Relaxed point defects in GeAgInS4 (I-4)

Each is one defect in a periodic cell, named by the atoms that it adds and removes. Nearby atoms may have rearranged, and its site needn't be the most stable one. Unless it was free, the lattice is the bulk crystal's, which may come from another functional.

Ga in place of one Ge atom (Ag8GaGe7In8S32, charge +1), loosely relaxed in r2SCAN:
56
Lattice="-11.2114 0 0 0 -11.2114 0 -5.6057 -5.6057 10.4713" pbc="T T T"
Ge -5.609 -11.208 0.045
Ge -11.213 -5.6 0.061
Ge -5.604 -5.607 0.056
S -1.388 -6.79 1.346
S -6.982 -1.171 1.345
S -4.229 -10.062 1.366
S -6.952 -6.754 1.423
S -4.248 -4.472 1.429
S -9.812 -4.435 1.356
S -12.027 -11.882 1.569
S -10.368 -10.558 1.577
In -11.342 -8.425 2.716
In -5.584 -8.43 2.668
In -11.067 -2.797 2.721
In -5.618 -2.782 2.658
S -9.579 -7.109 3.826
S -12.848 -4.099 3.821
S -3.943 -12.617 3.87
S -7.269 -9.801 3.877
S -3.964 -7.053 3.948
S -7.26 -4.143 3.932
S -9.498 -12.592 3.982
S -12.939 -9.818 3.973
Ag -11.223 -5.61 5.095
Ge -13.996 -13.975 5.217
Ag -5.617 -11.221 5.202
Ge -8.426 -8.443 5.219
Ag -5.628 -5.598 5.226
Ge -8.382 -13.993 5.298
Ag -11.231 -11.209 5.277
Ge -14.04 -8.417 5.302
S -12.568 -7.28 6.54
S -4.122 -3.964 6.531
S -9.843 -3.943 6.513
S -12.638 -12.873 6.607
S -7.016 -12.844 6.631
S -9.777 -9.57 6.592
S -4.189 -9.608 6.61
S -7.082 -7.26 6.551
In -13.943 -5.625 7.749
In -8.467 -5.576 7.751
In -14.009 -11.222 7.874
In -8.405 -11.205 7.875
S -6.857 -15.342 8.931
S -15.572 -7.065 8.912
S -10.038 -6.918 9.143
S -12.395 -15.487 9.155
S -15.685 -12.589 9.175
S -10.06 -12.559 9.166
S -12.365 -9.866 9.169
S -6.75 -9.82 9.179
Ga -5.606 -5.601 9.939
Ag -13.751 -13.733 10.201
Ag -8.699 -8.678 10.196
Ag -8.43 -14.046 10.442
Ag -14.022 -8.378 10.424

Ga in place of one Ge atom (Ag16GaGe15In16S64, charge -1), relaxed in r2SCAN:
112
Lattice="0 -11.2114 -10.4713 -11.2114 0 -10.4713 11.2114 0 -10.4713" pbc="T T T"
S -1.642 -9.756 -27.519
Ge -2.793 -8.408 -26.179
S -4.162 -9.559 -24.835
S 1.441 -9.573 -24.842
S -1.44 -7.248 -24.83
In -2.799 -5.603 -23.554
S -6.76 -9.87 -22.293
S -1.166 -9.86 -22.279
S 4.439 -9.853 -22.278
S -4.448 -6.963 -22.279
S 1.162 -6.961 -22.282
S -1.164 -4.25 -22.269
Ag -2.813 -8.412 -20.961
Ag 2.799 -8.405 -20.963
Ag -8.427 -8.455 -20.945
Ge -5.606 -5.607 -20.931
Ge 0.002 -5.605 -20.931
Ga -0.001 -0.003 -20.935
S -9.81 -10.059 -19.565
S -4.247 -10.054 -19.597
S 1.359 -10.05 -19.6
S 6.973 -10.053 -19.609
S -6.975 -6.771 -19.611
S -1.369 -6.773 -19.601
S 4.242 -6.763 -19.6
S 1.351 -4.454 -19.586
S -4.236 -4.445 -19.611
S -1.404 -1.156 -19.564
In -11.165 -8.443 -18.363
In -0.047 -2.772 -18.365
In -5.613 -8.407 -18.327
In -0.004 -8.405 -18.318
In 5.61 -8.415 -18.338
In -5.598 -2.809 -18.326
S -3.961 -7.053 -17.052
S -7.249 -4.167 -17.051
S -7.234 -9.763 -17.023
S -1.639 -9.768 -17.037
S 3.967 -9.767 -17.048
S 1.651 -7.058 -17.042
S 7.244 -7.054 -17.046
S -9.574 -7.043 -17.025
S -1.639 -4.172 -17.026
S 3.968 -4.163 -17.046
S -3.979 -1.453 -17.023
S 1.641 -1.462 -17.049
Ag -0.001 -0.002 -15.753
Ag 5.601 -11.202 -15.719
Ge -8.408 -8.399 -15.701
Ge -2.814 -8.413 -15.698
Ge 2.806 -8.42 -15.694
Ag -5.605 -5.608 -15.732
Ag 0.007 -5.607 -15.729
Ag 5.606 -5.607 -15.733
Ge -8.398 -2.805 -15.698
Ge -2.805 -2.815 -15.701
Ge 2.793 -2.808 -15.709
Ge 8.405 -2.796 -15.694
S -4.176 -9.576 -14.378
S 1.45 -9.568 -14.361
S -7.039 -7.251 -14.357
S -1.445 -7.24 -14.383
S 4.168 -7.243 -14.366
S -9.767 -3.976 -14.38
S -4.17 -3.965 -14.355
S 1.439 -3.967 -14.359
S 7.043 -3.97 -14.365
S 4.162 -1.657 -14.365
S -7.036 -1.641 -14.38
S -1.441 -1.642 -14.372
In -2.767 -11.172 -13.054
In -8.404 -5.601 -13.092
In -2.807 -5.618 -13.09
In 2.798 -5.612 -13.083
In -8.443 -0.045 -13.055
In -2.809 -0.006 -13.1
In 2.809 0.001 -13.1
S -1.153 -9.823 -11.845
S -4.44 -6.973 -11.794
S 1.165 -6.968 -11.797
S -1.161 -4.258 -11.812
S 4.448 -4.253 -11.809
S -6.77 -4.246 -11.797
S -10.057 -1.394 -11.845
S -4.439 -1.365 -11.807
S 1.164 -1.355 -11.807
S 6.76 -1.348 -11.821
Ag -2.764 -8.427 -10.511
Ge -5.606 -5.608 -10.471
Ge -0.001 -5.612 -10.46
Ag -8.45 -2.796 -10.515
Ag -2.803 -2.814 -10.495
Ag 2.807 -2.803 -10.493
Ag 8.424 -2.764 -10.474
Ge -5.609 -0.002 -10.47
Ge -0.001 -0.001 -10.466
Ge 5.609 -0.004 -10.47
S -1.351 -6.762 -9.114
S -4.242 -4.453 -9.129
S 1.369 -4.443 -9.13
S -6.974 -1.164 -9.139
S -1.36 -1.167 -9.13
S 4.247 -1.163 -9.126
In -5.61 -2.802 -7.868
In 0.004 -2.812 -7.847
S -1.651 -4.159 -6.57
S -3.969 -1.451 -6.578
S 1.64 -1.45 -6.566
Ag -0.014 -5.608 -5.255
Ag -5.605 -0.014 -5.248
Ag 0 -0.002 -5.236
S -1.45 -1.647 -3.892
